Relaxed point defects in ScAl3N4 (Amm2)

Each is one defect in a periodic cell, named by the atoms that it adds and removes. Nearby atoms may have rearranged, and its site needn't be the most stable one. Unless it was free, the lattice is the bulk crystal's, which may come from another functional.

N in place of one Al atom (Al26N37Sc9, charge +3, atomic moments summing to 0.7 μB), loosely relaxed in r2SCAN:
72
Lattice="9.5206 0 0 3.1735 0 -9.0105 0 9.5798 -4.5052" pbc="T T T"
N 7.921 9.569 -12.281
N 11.13 9.579 -12.278
Al 7.949 7.98 -11.265
Al 11.098 7.983 -11.268
Al 4.763 7.887 -11.162
N 3.162 4.712 -10.292
N 6.358 4.729 -10.26
N 9.522 4.706 -10.213
N 3.173 8.066 -10.189
N 6.353 8.063 -10.185
N 9.525 8.086 -10.21
Al 3.129 3.238 -9.115
Al 6.385 3.243 -9.1
Sc 3.206 0.05 -8.965
Sc 6.317 0.039 -8.955
Al 9.518 3.213 -9.049
Sc 3.159 6.34 -9.015
Sc 6.358 6.352 -8.99
Sc 9.527 6.393 -9.018
Al 6.32 9.448 -8.917
Al 3.209 9.452 -8.925
N 4.752 3.574 -8.125
N 7.911 3.204 -7.876
N 11.128 3.211 -7.877
N 4.745 6.461 -7.762
N 4.761 9.578 -7.828
N 7.946 6.4 -7.748
N 11.114 6.414 -7.746
N 4.764 0.221 -7.444
Al 7.972 1.58 -6.878
Al 11.039 1.59 -6.885
Al 1.587 4.843 -6.733
Al 7.937 4.831 -6.737
Al 4.757 4.919 -6.728
Al 1.588 7.989 -6.745
Al 4.75 7.979 -6.703
Al 7.944 7.975 -6.746
N 4.774 1.044 -6.392
N 3.597 1.39 -5.797
N 5.97 1.379 -5.811
N 9.513 1.524 -5.735
N 3.18 4.888 -5.67
N 6.338 4.865 -5.683
N 9.523 4.912 -5.684
N 6.356 7.888 -5.699
N 9.531 7.971 -5.667
N 3.157 7.951 -5.645
Sc 6.302 3.149 -4.564
Sc 3.218 3.16 -4.565
Al 9.521 0.003 -4.549
Sc 9.515 3.224 -4.519
Al 3.183 6.408 -4.507
Al 6.351 6.388 -4.518
Al 9.506 6.422 -4.525
Sc 6.352 9.557 -4.54
N 1.602 0.036 -3.414
N 7.927 0.028 -3.407
N 1.585 6.447 -3.391
N 4.767 6.403 -3.384
N 7.929 6.403 -3.388
N 1.63 3.187 -3.314
N 4.759 3.197 -3.279
N 7.886 3.179 -3.313
Al 1.594 1.632 -2.271
Al 7.921 1.627 -2.262
Al 1.599 4.775 -2.3
Al 4.774 4.795 -2.284
Al 7.906 4.78 -2.303
Al 4.761 1.632 -2.229
N 3.165 1.681 -1.167
N 6.348 1.69 -1.177
N 9.523 1.683 -1.195

N in place of one Al atom (Al26N37Sc9, charge -1, atomic moments summing to 0.7 μB), loosely relaxed in r2SCAN:
72
Lattice="9.5206 0 0 3.1735 0 -9.0105 0 9.5798 -4.5052" pbc="T T T"
N 7.979 9.535 -12.331
Al 7.968 7.966 -11.279
Al 11.13 8.013 -11.266
Al 4.816 7.933 -11.165
N 3.114 4.749 -10.264
N 6.379 4.72 -10.291
N 9.507 4.714 -10.235
N 6.433 7.944 -10.15
N 3.191 8.066 -10.203
N 9.546 8.085 -10.216
Al 6.291 3.241 -9.066
Al 9.507 3.218 -9.054
Sc 6.386 0.049 -9.021
Al 3.179 3.264 -9.034
Sc 6.356 6.285 -8.954
Sc 3.159 6.387 -8.995
Sc 9.517 6.397 -9.03
Al 6.337 9.451 -8.978
Sc 3.304 0.117 -8.836
N 4.75 3.498 -8.079
N 7.912 3.204 -7.91
N 11.063 3.236 -7.898
N 1.555 9.572 -7.854
N 7.932 9.57 -7.866
N 11.144 0.034 -7.757
N 7.97 6.397 -7.719
N 11.078 6.428 -7.745
N 4.745 6.474 -7.743
N 4.979 0.09 -7.501
Al 7.924 1.553 -6.874
Al 4.732 4.83 -6.8
Al 11.097 4.833 -6.756
Al 11.032 1.629 -6.742
Al 7.937 4.801 -6.741
Al 1.567 8.008 -6.734
Al 4.749 8.007 -6.737
Al 7.971 7.984 -6.716
N 5.133 0.61 -6.222
N 6.326 1.271 -5.826
N 9.382 1.505 -5.726
N 3.156 4.929 -5.714
N 6.337 4.855 -5.702
N 9.519 4.906 -5.674
N 3.157 7.938 -5.668
N 6.357 7.891 -5.701
N 9.538 7.992 -5.593
N 2.804 1.57 -5.497
Al 3.192 0.056 -4.567
Sc 6.298 3.07 -4.647
Al 9.519 0.011 -4.532
Sc 3.139 3.219 -4.526
Sc 9.528 3.181 -4.53
Al 3.173 6.407 -4.533
Al 6.348 6.373 -4.549
Al 9.521 6.421 -4.504
N 4.764 0.014 -3.351
N 1.593 6.42 -3.375
N 4.774 6.389 -3.415
N 7.921 6.405 -3.397
N 4.803 3.181 -3.316
N 7.877 3.174 -3.332
N 1.544 3.219 -3.224
Al 1.57 1.622 -2.265
Al 4.762 1.634 -2.271
Al 7.933 1.625 -2.255
Al 1.568 4.79 -2.255
Al 4.773 4.77 -2.316
Al 7.901 4.77 -2.311
N 3.172 1.711 -1.212
N 6.34 1.703 -1.196
N 9.504 1.693 -1.159
Sc 6.418 0.001 -0.043

N in place of one Al atom (Al26N37Sc9, charge -3, atomic moments summing to 0.7 μB), loosely relaxed in r2SCAN:
72
Lattice="9.5206 0 0 3.1735 0 -9.0105 0 9.5798 -4.5052" pbc="T T T"
Sc 3.174 9.534 -13.483
N 4.7 9.273 -12.345
N 7.939 9.533 -12.221
N 11.103 9.526 -12.214
Al 4.735 7.906 -11.198
Al 7.912 7.975 -11.206
Al 11.139 7.967 -11.198
N 3.129 4.639 -10.269
N 6.395 4.664 -10.294
N 9.525 4.69 -10.194
N 9.522 8.024 -10.167
N 3.165 7.952 -10.096
N 6.341 7.952 -10.136
Al 3.072 3.089 -9.175
Al 6.445 3.136 -9.176
Al 9.527 3.175 -9.027
Sc 9.533 6.357 -8.978
Al 3.17 9.543 -9.004
Al 6.348 9.535 -9.041
Al 9.524 9.534 -9.005
Sc 9.524 0.04 -8.949
Sc 6.276 0.074 -8.887
Sc 3.245 6.227 -8.906
Sc 6.276 6.237 -8.921
N 4.762 2.902 -8.452
N 4.808 4.185 -8.005
N 7.936 3.165 -7.893
N 11.115 3.155 -7.886
N 7.934 9.491 -7.865
N 1.569 9.48 -7.836
N 7.925 6.35 -7.743
N 11.126 6.341 -7.717
N 4.765 6.677 -7.646
Al 7.934 1.526 -6.705
Al 11.142 1.519 -6.696
Al 1.613 4.765 -6.722
Al 7.915 4.78 -6.737
Al 1.597 7.927 -6.693
Al 7.931 7.933 -6.727
Al 4.751 8.158 -6.661
Al 4.76 5.189 -6.55
N 9.531 1.444 -5.695
N 9.519 4.816 -5.679
N 9.507 7.813 -5.675
N 3.154 4.949 -5.604
N 6.378 4.975 -5.616
N 3.171 7.948 -5.6
N 6.371 7.952 -5.619
N 2.971 1.464 -5.506
N 6.561 1.45 -5.548
Sc 6.323 3.142 -4.6
Sc 3.195 3.141 -4.532
Sc 9.517 3.106 -4.504
Al 9.529 6.34 -4.492
Al 6.379 6.445 -4.45
Al 3.134 6.435 -4.434
N 4.783 0.042 -3.374
N 4.774 6.403 -3.353
N 1.581 3.128 -3.252
N 4.798 3.195 -3.272
N 7.9 3.167 -3.279
N 1.564 6.289 -3.331
N 7.944 6.377 -3.34
Al 1.593 1.541 -2.273
Al 4.791 1.614 -2.306
Al 7.904 1.552 -2.315
Al 1.582 4.686 -2.261
Al 7.918 4.739 -2.282
Al 4.786 4.768 -2.293
N 3.234 1.618 -1.291
N 9.466 1.581 -1.292
N 6.354 1.687 -1.198

Sc in place of one N atom (Al27N35Sc10, charge +2), loosely relaxed in r2SCAN:
72
Lattice="9.5206 0 0 3.1735 0 -9.0105 0 9.5798 -4.5052" pbc="T T T"
Al 4.883 7.827 -11.354
Al 11.012 7.84 -11.333
Al 7.943 8.007 -11.272
N 3.19 7.811 -10.452
N 6.366 4.755 -10.253
N 3.183 4.742 -10.226
N 9.497 4.753 -10.244
N 6.352 8.087 -10.213
N 9.531 8.09 -10.203
Al 6.397 3.276 -9.108
Al 9.488 3.282 -9.076
Sc 9.555 0.012 -8.994
Al 3.155 3.279 -9.045
Sc 3.178 6.399 -8.99
Sc 6.351 6.396 -9.007
Sc 9.515 6.396 -9.003
N 4.822 3.355 -8.021
N 11.049 3.36 -7.98
N 7.929 3.216 -7.902
N 7.946 0.019 -7.776
N 7.932 6.4 -7.755
N 4.731 0.086 -7.685
N 4.774 6.434 -7.743
N 11.099 6.422 -7.745
N 11.183 0.087 -7.65
N 1.423 9.561 -7.599
N 4.902 9.562 -7.646
Al 5.024 1.862 -6.967
Al 10.878 1.855 -6.924
Al 7.937 1.605 -6.778
Al 4.766 4.849 -6.767
Al 7.931 4.818 -6.757
Al 1.586 4.852 -6.745
Al 1.535 7.902 -6.653
Al 4.816 7.926 -6.656
Al 7.926 7.959 -6.74
Sc 3.213 0.176 -6.205
N 6.357 1.534 -5.695
N 9.501 1.534 -5.688
N 3.188 4.824 -5.713
N 6.342 4.873 -5.713
N 9.516 4.868 -5.701
N 3.172 7.886 -5.66
N 6.39 7.892 -5.622
N 9.476 7.857 -5.627
Sc 3.178 3.056 -4.566
Al 3.204 6.326 -4.555
Al 6.349 0.004 -4.492
Al 9.518 0.007 -4.484
Sc 6.351 3.223 -4.493
Sc 9.516 3.217 -4.486
Al 9.5 6.346 -4.516
Al 6.34 6.356 -4.534
Al 3.153 0.247 -3.665
N 1.623 6.328 -3.458
N 7.931 0.012 -3.357
N 7.899 6.322 -3.421
N 4.764 6.409 -3.399
N 1.609 3.196 -3.269
N 4.745 3.201 -3.267
N 7.93 3.196 -3.241
Al 1.6 4.777 -2.278
Al 4.754 4.814 -2.302
Al 7.923 1.638 -2.241
Al 1.519 1.717 -2.163
Al 4.833 1.698 -2.171
Al 7.93 4.772 -2.248
N 3.176 1.698 -1.186
N 6.382 1.723 -1.125
N 9.476 1.754 -1.137
Sc 9.53 0.02 -0.096
Sc 3.182 0.002 -0.006

Sc in place of one N atom (Al27N35Sc10, charge +4), loosely relaxed in r2SCAN:
72
Lattice="9.5206 0 0 3.1735 0 -9.0105 0 9.5798 -4.5052" pbc="T T T"
Al 11.104 4.776 -11.252
Al 7.997 7.98 -11.295
Al 4.695 4.732 -11.229
Al 4.71 8.069 -11.204
Al 11.112 8.05 -11.246
N 6.335 4.651 -10.267
N 3.139 4.714 -10.173
N 9.505 4.718 -10.237
N 9.517 8.081 -10.183
N 6.336 8.12 -10.11
N 3.159 8.154 -10.134
Al 6.335 3.187 -9.067
Al 9.517 3.235 -9.064
Sc 6.423 6.271 -9.122
Sc 3.169 0.044 -8.995
Sc 6.336 0.029 -8.993
Sc 9.489 0.003 -9.007
Al 3.122 3.204 -9.047
Sc 3.185 6.426 -9.032
Sc 9.569 6.381 -9.025
N 7.944 3.287 -7.952
N 4.74 3.183 -7.95
N 11.085 3.244 -7.875
N 7.776 9.555 -7.915
N 11.078 0.027 -7.767
N 7.939 6.413 -7.792
N 11.149 6.449 -7.76
N 4.851 6.476 -7.791
N 4.759 0.017 -7.731
N 7.927 0.026 -7.694
Sc 5.661 8.56 -7.686
Al 8.005 1.736 -6.899
Al 4.857 4.659 -6.85
Al 4.726 1.614 -6.793
Al 11.08 1.621 -6.779
Al 7.98 4.843 -6.769
Al 1.605 4.876 -6.776
Al 8.038 7.891 -6.721
Al 1.564 7.995 -6.725
Al 4.461 6.935 -6.063
N 6.392 1.701 -5.886
N 9.472 1.509 -5.694
N 3.146 1.597 -5.723
N 6.358 4.94 -5.717
N 9.561 4.931 -5.682
N 3.338 5.094 -5.727
N 6.216 7.859 -5.745
N 9.506 7.914 -5.646
N 3.01 7.846 -5.51
Al 6.952 0.198 -5.123
Sc 3.143 3.292 -4.561
Al 9.599 0.004 -4.538
Al 3.074 0.127 -4.53
Sc 6.329 3.227 -4.519
Sc 9.496 3.216 -4.518
Al 9.507 6.408 -4.47
Al 6.422 6.351 -4.438
Al 2.992 6.388 -4.268
N 4.74 6.413 -3.393
N 1.541 0.029 -3.337
N 1.569 3.211 -3.286
N 4.716 3.232 -3.314
N 7.904 3.21 -3.268
N 7.935 6.418 -3.337
N 1.489 6.396 -3.223
Al 4.762 4.755 -2.273
Al 1.534 1.65 -2.249
Al 4.653 1.733 -2.244
Al 7.874 1.653 -2.25
N 3.111 1.694 -1.186
N 6.274 1.668 -1.211
N 9.455 1.698 -1.207

Sc in place of one N atom (Al27N35Sc10, charge +6), loosely relaxed in r2SCAN:
72
Lattice="9.5206 0 0 3.1735 0 -9.0105 0 9.5798 -4.5052" pbc="T T T"
N 4.821 9.568 -12.259
Al 7.949 4.874 -11.258
Al 11.053 7.857 -11.264
Al 4.804 8.011 -11.253
Al 7.975 8.021 -11.305
N 3.204 4.547 -10.299
N 6.372 4.741 -10.2
N 9.534 4.755 -10.207
N 6.383 8.091 -10.205
N 9.518 8.068 -10.184
N 3.229 8.045 -10.077
Sc 3.125 6.148 -9.161
Al 3.214 3.128 -9.089
Al 6.362 3.257 -9.01
Al 9.562 3.31 -8.99
Sc 6.344 6.422 -9.005
Sc 9.5 6.407 -8.979
Sc 3.189 0.015 -8.918
Sc 9.623 0.04 -8.9
N 1.695 9.556 -7.994
N 4.783 3.19 -7.941
N 7.956 3.271 -7.881
N 11.148 3.337 -7.94
N 7.986 0.048 -7.753
N 1.667 6.497 -7.785
N 4.659 6.484 -7.78
Sc 3.602 8.429 -7.837
N 7.902 6.458 -7.747
N 11.205 0.016 -7.45
Al 4.82 1.604 -6.817
Al 7.996 1.669 -6.81
Al 11.07 1.838 -6.85
Al 4.701 4.682 -6.817
Al 7.931 4.885 -6.76
Al 1.603 4.894 -6.746
Al 1.411 7.925 -6.668
Al 7.916 7.99 -6.714
Al 4.956 7.065 -6.063
N 3.204 1.708 -5.858
N 3.226 7.896 -5.773
N 9.572 1.547 -5.69
N 6.392 1.57 -5.747
N 9.528 4.934 -5.706
N 3.2 4.958 -5.693
N 6.24 5.042 -5.729
N 9.471 7.921 -5.605
N 6.464 7.892 -5.505
Al 2.481 0.14 -5.404
Al 6.765 0.056 -4.82
Sc 6.357 3.253 -4.56
Al 9.5 0.014 -4.528
Sc 3.219 3.227 -4.501
Sc 9.541 3.237 -4.499
Al 9.536 6.379 -4.478
Al 3.091 6.352 -4.421
Al 6.495 6.349 -4.344
N 7.942 0.011 -3.372
N 4.773 6.451 -3.429
N 1.636 3.174 -3.286
N 7.908 3.157 -3.301
N 4.82 3.284 -3.253
N 8.01 6.311 -3.289
N 1.575 6.396 -3.324
Al 1.633 1.628 -2.276
Al 7.966 1.623 -2.255
Al 1.628 4.727 -2.269
Al 7.936 4.671 -2.248
Al 4.848 2.078 -1.934
N 9.565 1.605 -1.212
N 3.222 1.698 -1.197
N 6.431 1.73 -1.101
Sc 3.239 0.013 -0.006

Sc in place of one N atom (Al27N35Sc10, charge -2, atomic moments summing to 1 μB), loosely relaxed in r2SCAN:
72
Lattice="9.5206 0 0 3.1735 0 -9.0105 0 9.5798 -4.5052" pbc="T T T"
N 7.964 9.568 -12.322
Al 4.875 7.866 -11.389
Al 11.011 7.874 -11.366
Al 7.954 8.015 -11.291
N 3.193 7.774 -10.561
N 3.174 4.77 -10.203
N 6.372 4.769 -10.233
N 9.498 4.774 -10.235
N 6.362 8.072 -10.229
N 9.528 8.064 -10.199
Al 6.39 3.274 -9.071
Al 9.491 3.275 -9.084
Sc 6.323 0.019 -8.988
Al 3.163 3.282 -9.037
Sc 6.356 6.41 -8.995
Sc 9.519 6.397 -8.981
Sc 3.178 6.474 -9.02
N 4.828 3.35 -8.019
N 11.036 3.337 -7.999
N 7.941 3.228 -7.898
N 7.93 9.569 -7.868
N 4.772 6.425 -7.751
N 4.732 0.083 -7.662
N 7.932 6.408 -7.731
N 11.108 6.406 -7.742
N 4.916 9.545 -7.654
N 11.149 0.092 -7.615
N 1.399 9.551 -7.565
Al 7.945 1.556 -6.799
Al 4.97 1.895 -6.787
Al 10.9 1.88 -6.753
Al 4.754 4.82 -6.768
Al 1.601 4.809 -6.741
Al 7.936 4.811 -6.747
Al 1.546 7.902 -6.651
Al 4.806 7.931 -6.667
Al 7.929 7.988 -6.689
Sc 3.192 0.202 -6.23
N 6.471 1.487 -5.705
N 9.393 1.487 -5.675
N 3.192 4.86 -5.722
N 6.344 4.856 -5.718
N 9.516 4.854 -5.699
N 3.178 7.887 -5.663
N 6.362 7.845 -5.629
N 9.5 7.815 -5.624
Sc 3.173 3.011 -4.607
Al 3.207 6.333 -4.569
Al 6.359 0.004 -4.51
Al 9.519 0.001 -4.487
Sc 6.329 3.169 -4.518
Sc 9.546 3.168 -4.5
Al 6.331 6.337 -4.543
Al 9.51 6.329 -4.511
Al 3.135 0.317 -3.734
N 1.641 6.325 -3.466
N 7.888 6.308 -3.435
N 4.763 6.403 -3.402
N 4.761 3.244 -3.257
N 1.595 3.244 -3.243
N 7.929 3.191 -3.246
Al 1.593 4.792 -2.263
Al 4.759 4.813 -2.299
Al 7.931 4.759 -2.251
Al 7.925 1.622 -2.212
Al 1.58 1.737 -2.18
Al 4.769 1.712 -2.21
N 6.34 1.765 -1.163
N 9.516 1.805 -1.164
N 3.186 1.726 -1.116
Sc 9.497 0.046 -0.154
Sc 6.445 0.032 -0.042

Sc in place of one N atom (Al27N35Sc10, charge -4), loosely relaxed in r2SCAN:
72
Lattice="9.5206 0 0 3.1735 0 -9.0105 0 9.5798 -4.5052" pbc="T T T"
N 4.708 9.539 -12.261
Al 10.98 7.985 -11.411
Al 4.735 7.948 -11.328
Al 7.852 8.058 -11.27
Al 4.78 4.786 -11.214
Al 11.149 4.796 -11.196
Al 7.957 4.944 -11.183
N 3.05 7.93 -10.47
N 6.367 4.79 -10.156
N 6.266 8.069 -10.228
N 9.448 8.09 -10.249
N 3.205 4.799 -10.129
N 9.556 4.822 -10.135
Al 3.078 9.563 -9.599
Al 6.381 3.243 -9.026
Al 3.177 3.273 -8.988
Al 9.555 3.33 -8.953
Sc 9.581 6.485 -8.956
Sc 3.239 6.537 -8.888
Sc 6.352 6.466 -8.946
Al 5.856 9.572 -8.864
N 10.989 0.005 -7.892
N 4.787 3.139 -7.917
N 7.941 3.245 -7.865
N 11.103 3.295 -7.865
N 7.921 0.032 -7.763
N 4.823 6.091 -7.687
N 7.978 6.37 -7.733
N 11.144 6.401 -7.664
Sc 3.501 9.574 -7.144
Al 10.988 1.606 -6.903
Al 4.741 1.553 -6.821
Al 7.856 1.583 -6.77
Al 4.777 4.607 -6.672
Al 1.636 4.806 -6.683
Al 7.944 4.8 -6.717
Al 7.96 7.941 -6.719
Al 4.995 7.627 -6.647
Al 1.562 7.982 -6.593
N 3.06 1.614 -5.968
N 6.273 1.492 -5.727
N 9.452 1.542 -5.742
N 9.537 4.845 -5.665
N 3.289 7.747 -5.713
N 3.197 4.725 -5.59
N 6.38 4.759 -5.639
N 6.501 7.699 -5.577
N 9.49 7.801 -5.637
Al 9.466 0.021 -4.588
Sc 9.578 3.169 -4.477
Al 3.217 6.307 -4.511
Al 6.371 6.257 -4.455
Al 9.508 6.329 -4.487
Sc 3.128 9.573 -4.526
Sc 3.243 2.984 -4.362
Sc 6.386 3.085 -4.431
N 1.629 0 -3.703
N 1.605 6.327 -3.408
N 7.92 6.303 -3.368
N 4.771 6.438 -3.357
N 8.004 0.01 -3.268
N 1.604 3.18 -3.168
N 8.004 3.229 -3.212
N 4.853 3.47 -3.193
Al 7.973 1.655 -2.204
Al 1.561 1.6 -2.096
Al 5.004 1.935 -2.146
N 3.294 1.818 -1.217
N 9.498 1.797 -1.123
N 6.504 1.886 -1.063
Sc 6.187 0.002 -0.2
Sc 9.537 0.005 -0.078

Sc in place of one N atom (Al27N35Sc10, charge +3, atomic moments summing to 0.7 μB), loosely relaxed in r2SCAN:
72
Lattice="9.5206 0 0 3.1735 0 -9.0105 0 9.5798 -4.5052" pbc="T T T"
Al 7.973 8.041 -11.284
Al 4.712 4.743 -11.23
Al 11.11 4.769 -11.248
Al 4.731 8.071 -11.211
Al 11.121 8.061 -11.231
N 3.15 4.707 -10.179
N 6.34 4.688 -10.247
N 9.507 4.728 -10.235
N 6.349 8.114 -10.151
N 9.521 8.099 -10.199
N 3.186 8.157 -10.118
Al 3.126 3.194 -9.057
Al 6.347 3.199 -9.067
Al 9.51 3.234 -9.064
Sc 6.417 6.325 -9.081
Sc 3.181 0.033 -9.014
Sc 3.187 6.407 -9.027
Sc 9.556 6.402 -9.035
N 4.743 3.157 -7.962
N 11.088 3.247 -7.891
N 7.943 3.267 -7.936
N 7.849 9.565 -7.891
N 4.78 0.007 -7.762
N 7.949 0.035 -7.77
N 11.107 0.025 -7.769
N 4.821 6.381 -7.761
N 7.957 6.399 -7.783
N 11.141 6.432 -7.774
Sc 5.392 8.554 -7.578
Al 7.998 1.68 -6.869
Al 4.827 4.627 -6.87
Al 4.745 1.599 -6.81
Al 11.085 1.627 -6.794
Al 7.972 4.838 -6.771
Al 1.6 4.867 -6.78
Al 8.004 7.921 -6.746
Al 1.581 7.985 -6.749
Al 4.575 6.845 -5.989
N 6.399 1.685 -5.876
N 3.157 1.608 -5.754
N 9.508 1.523 -5.712
N 9.554 4.921 -5.685
N 6.327 4.954 -5.709
N 3.315 5.057 -5.712
N 6.275 7.825 -5.69
N 9.517 7.907 -5.67
N 3.087 7.831 -5.577
Al 6.657 0.208 -4.891
Al 3.059 0.159 -4.557
Sc 3.148 3.282 -4.556
Al 9.533 0.019 -4.535
Sc 6.328 3.237 -4.524
Sc 9.5 3.21 -4.525
Al 9.512 6.408 -4.489
Al 6.468 6.362 -4.401
Al 2.987 6.394 -4.292
N 1.538 0.036 -3.356
N 4.744 6.437 -3.417
N 1.572 3.221 -3.286
N 7.905 3.214 -3.275
N 4.721 3.27 -3.31
N 7.971 6.415 -3.312
N 1.492 6.403 -3.244
Al 7.887 1.645 -2.264
Al 1.539 1.653 -2.26
Al 4.662 1.754 -2.26
Al 4.758 4.793 -2.271
N 3.116 1.718 -1.197
N 6.284 1.684 -1.226
N 9.464 1.699 -1.213
Sc 3.19 0.024 -0.029
Sc 6.35 0.006 -0.019

Sc in place of one N atom (Al27N35Sc10, charge +1, atomic moments summing to 0.6 μB), loosely relaxed in r2SCAN:
72
Lattice="9.5206 0 0 3.1735 0 -9.0105 0 9.5798 -4.5052" pbc="T T T"
Al 4.863 7.855 -11.343
Al 11.022 7.861 -11.329
Al 7.941 8.004 -11.278
N 3.184 7.845 -10.428
N 6.369 4.753 -10.254
N 9.496 4.752 -10.251
N 3.184 4.745 -10.223
N 6.353 8.082 -10.212
N 9.526 8.085 -10.205
Al 6.394 3.268 -9.108
Al 9.492 3.277 -9.081
Sc 6.341 0.009 -9.011
Sc 9.555 0.015 -9.002
Al 3.158 3.275 -9.036
Sc 3.178 6.407 -8.993
Sc 6.35 6.392 -9.009
Sc 9.517 6.392 -9.008
N 4.832 3.351 -8.025
N 11.041 3.361 -7.991
N 7.932 3.211 -7.911
N 7.943 0.004 -7.795
N 7.934 6.396 -7.756
N 4.729 0.088 -7.684
N 11.165 0.093 -7.664
N 4.776 6.431 -7.742
N 11.097 6.422 -7.746
N 1.425 9.556 -7.604
N 4.907 9.552 -7.644
Al 5.015 1.884 -6.881
Al 10.874 1.877 -6.858
Al 7.938 1.586 -6.786
Al 4.765 4.839 -6.768
Al 7.933 4.809 -6.76
Al 1.588 4.843 -6.747
Al 1.536 7.904 -6.654
Al 4.816 7.924 -6.655
Al 7.929 7.953 -6.735
Sc 3.195 0.244 -6.207
N 6.425 1.513 -5.692
N 9.444 1.513 -5.687
N 3.186 4.84 -5.719
N 6.346 4.869 -5.714
N 9.515 4.868 -5.702
N 3.172 7.887 -5.659
N 6.392 7.882 -5.622
N 9.478 7.856 -5.623
Sc 3.178 3.032 -4.61
Al 3.198 6.329 -4.553
Al 6.358 0.004 -4.496
Al 9.51 0.008 -4.488
Sc 6.347 3.202 -4.504
Sc 9.527 3.198 -4.499
Al 9.502 6.344 -4.512
Al 6.343 6.351 -4.531
Al 3.16 0.264 -3.674
N 1.619 6.34 -3.448
N 7.903 6.328 -3.415
N 4.763 6.405 -3.402
N 7.933 0.002 -3.343
N 1.606 3.199 -3.267
N 4.751 3.198 -3.27
N 7.935 3.197 -3.247
Al 1.601 4.775 -2.281
Al 4.753 4.803 -2.31
Al 7.933 4.769 -2.252
Al 7.928 1.641 -2.244
Al 1.523 1.72 -2.172
Al 4.832 1.698 -2.182
N 3.179 1.696 -1.192
N 6.383 1.725 -1.136
N 9.481 1.755 -1.139
Sc 9.527 0.025 -0.086

Sc in place of one N atom (Al27N35Sc10, charge +5, atomic moments summing to 0.4 μB), loosely relaxed in r2SCAN:
72
Lattice="9.5206 0 0 3.1735 0 -9.0105 0 9.5798 -4.5052" pbc="T T T"
N 4.816 9.577 -12.257
Al 7.947 4.843 -11.258
Al 11.061 7.864 -11.262
Al 7.957 8.037 -11.28
Al 4.807 8.021 -11.244
N 3.208 4.587 -10.272
N 6.372 4.741 -10.202
N 9.533 4.745 -10.218
N 6.379 8.105 -10.19
N 9.524 8.066 -10.187
N 3.23 8.067 -10.072
Al 3.214 3.146 -9.083
Sc 3.113 6.197 -9.116
Al 6.377 3.245 -9.028
Al 9.539 3.286 -9.017
Sc 6.34 6.425 -9.011
Sc 9.479 6.392 -8.993
Sc 3.195 0.01 -8.932
Sc 9.615 0.038 -8.905
N 11.13 3.321 -7.956
N 1.712 9.561 -7.999
N 4.788 3.199 -7.939
N 7.952 3.256 -7.877
N 7.978 0.044 -7.758
N 11.13 6.441 -7.786
N 4.671 6.506 -7.779
Sc 3.739 8.594 -7.843
N 7.893 6.448 -7.741
N 11.202 0.013 -7.472
Al 11.061 1.828 -6.866
Al 4.817 1.612 -6.808
Al 7.977 1.648 -6.789
Al 4.698 4.702 -6.818
Al 1.576 4.868 -6.754
Al 7.923 4.871 -6.76
Al 1.466 7.912 -6.71
Al 7.945 7.987 -6.713
Al 4.984 7.107 -6.082
N 3.184 1.716 -5.873
N 3.259 7.912 -5.79
N 9.574 1.537 -5.695
N 6.387 1.564 -5.73
N 3.179 4.946 -5.701
N 9.512 4.918 -5.695
N 6.238 5.033 -5.722
N 9.519 7.916 -5.628
N 6.502 7.881 -5.487
Al 2.466 0.153 -5.385
Al 6.596 0.065 -4.674
Sc 6.364 3.251 -4.553
Al 9.472 0.008 -4.535
Sc 3.215 3.225 -4.503
Sc 9.541 3.225 -4.496
Al 9.546 6.379 -4.487
Al 3.105 6.354 -4.435
Al 6.488 6.341 -4.335
N 7.961 0.008 -3.357
N 4.771 6.447 -3.415
N 1.632 3.185 -3.278
N 7.92 3.159 -3.285
N 4.818 3.272 -3.26
N 8.016 6.317 -3.291
N 1.586 6.407 -3.332
Al 1.639 1.631 -2.276
Al 1.625 4.744 -2.261
Al 7.972 1.617 -2.246
Al 7.947 4.681 -2.238
Al 4.858 1.925 -2.057
N 9.574 1.62 -1.205
N 3.229 1.694 -1.207
N 6.426 1.717 -1.114
Sc 3.234 0.018 -0.008

Sc in place of one N atom (Al27N35Sc10, charge -1, atomic moments summing to 0.6 μB), loosely relaxed in r2SCAN:
72
Lattice="9.5206 0 0 3.1735 0 -9.0105 0 9.5798 -4.5052" pbc="T T T"
N 7.947 9.562 -12.339
Al 4.849 7.898 -11.325
Al 11.024 7.898 -11.316
Al 7.941 8.012 -11.291
N 3.179 7.865 -10.395
N 6.373 4.76 -10.253
N 9.497 4.761 -10.254
N 3.181 4.759 -10.225
N 6.364 8.068 -10.208
N 9.512 8.07 -10.196
Al 6.393 3.261 -9.111
Al 9.494 3.274 -9.091
Sc 6.289 0.015 -9.01
Al 3.163 3.272 -9.044
Sc 3.178 6.409 -8.987
Sc 6.351 6.39 -9.003
Sc 9.518 6.388 -8.999
N 4.84 3.343 -8.042
N 11.036 3.36 -8.015
N 7.935 3.212 -7.919
N 7.933 9.571 -7.846
N 4.777 6.416 -7.738
N 7.933 6.395 -7.748
N 11.097 6.41 -7.739
N 4.911 9.538 -7.651
N 4.734 0.095 -7.63
N 11.139 0.098 -7.611
N 1.43 9.546 -7.621
Al 7.942 1.55 -6.811
Al 5.005 1.906 -6.789
Al 10.873 1.907 -6.779
Al 4.763 4.808 -6.759
Al 7.935 4.802 -6.756
Al 1.589 4.815 -6.739
Al 1.543 7.906 -6.653
Al 4.812 7.918 -6.651
Al 7.927 7.961 -6.713
Sc 3.182 0.289 -6.235
N 6.489 1.484 -5.694
N 9.387 1.488 -5.683
N 3.184 4.87 -5.72
N 6.353 4.865 -5.713
N 9.51 4.864 -5.696
N 3.178 7.883 -5.664
N 9.488 7.829 -5.639
N 6.379 7.853 -5.628
Sc 3.182 3.027 -4.641
Al 3.196 6.34 -4.551
Al 6.369 0.002 -4.507
Al 9.501 0.005 -4.498
Sc 6.33 3.17 -4.528
Sc 9.548 3.169 -4.514
Al 6.344 6.344 -4.529
Al 9.503 6.345 -4.509
Al 3.166 0.286 -3.697
N 7.904 6.343 -3.407
N 1.618 6.361 -3.435
N 4.763 6.399 -3.402
N 1.605 3.215 -3.254
N 4.759 3.204 -3.26
N 7.932 3.196 -3.255
Al 1.601 4.782 -2.28
Al 4.755 4.798 -2.313
Al 7.932 4.766 -2.263
Al 7.926 1.637 -2.235
Al 1.539 1.722 -2.179
Al 4.825 1.698 -2.191
N 3.19 1.704 -1.195
N 6.371 1.743 -1.153
N 9.493 1.784 -1.171
Sc 9.508 0.036 -0.144
Sc 6.439 0.019 -0.016
